Relaxed crystal structures

PdBr (R-3m), relaxed in optB86b-vdW:
{"group": "R-3m", "cell": {"a": 3.806, "c": 21.028}, "sites": [["Pd", "6c", 0, 0, 0.1326], ["Br", "6c", 0, 0, 0.4031]]}

ZrB (R-3m), relaxed in optB86b-vdW:
{"group": "R-3m", "cell": {"a": 3.182, "c": 18.817}, "sites": [["Zr", "6c", 0, 0, 0.0916], ["B", "6c", 0, 0, 0.3336]]}

BaGa (R-3m), relaxed in optB86b-vdW:
{"group": "R-3m", "cell": {"a": 4.423, "c": 26.813}, "sites": [["Ba", "6c", 0, 0, 0.0889], ["Ga", "6c", 0, 0, 0.3313]]}

BaAl (R-3m), relaxed in optB86b-vdW:
{"group": "R-3m", "cell": {"a": 4.54, "c": 27.084}, "sites": [["Ba", "6c", 0, 0, 0.0898], ["Al", "6c", 0, 0, 0.3331]]}

RhPd (R-3m), relaxed in optB86b-vdW:
{"group": "R-3m", "cell": {"a": 2.73, "c": 26.654}, "sites": [["Rh", "6c", 0, 0, 0.127], ["Pd", "6c", 0, 0, 0.3764]]}

CaY (R-3m), relaxed in optB86b-vdW:
{"group": "R-3m", "cell": {"a": 3.676, "c": 35.989}, "sites": [["Ca", "6c", 0, 0, 0.2116], ["Y", "6c", 0, 0, 0.3709]]}

TbBr (R-3m), relaxed in optB86b-vdW:
{"group": "R-3m", "cell": {"a": 3.757, "c": 29.542}, "sites": [["Tb", "6c", 0, 0, 0.1196], ["Br", "6c", 0, 0, 0.3871]]}
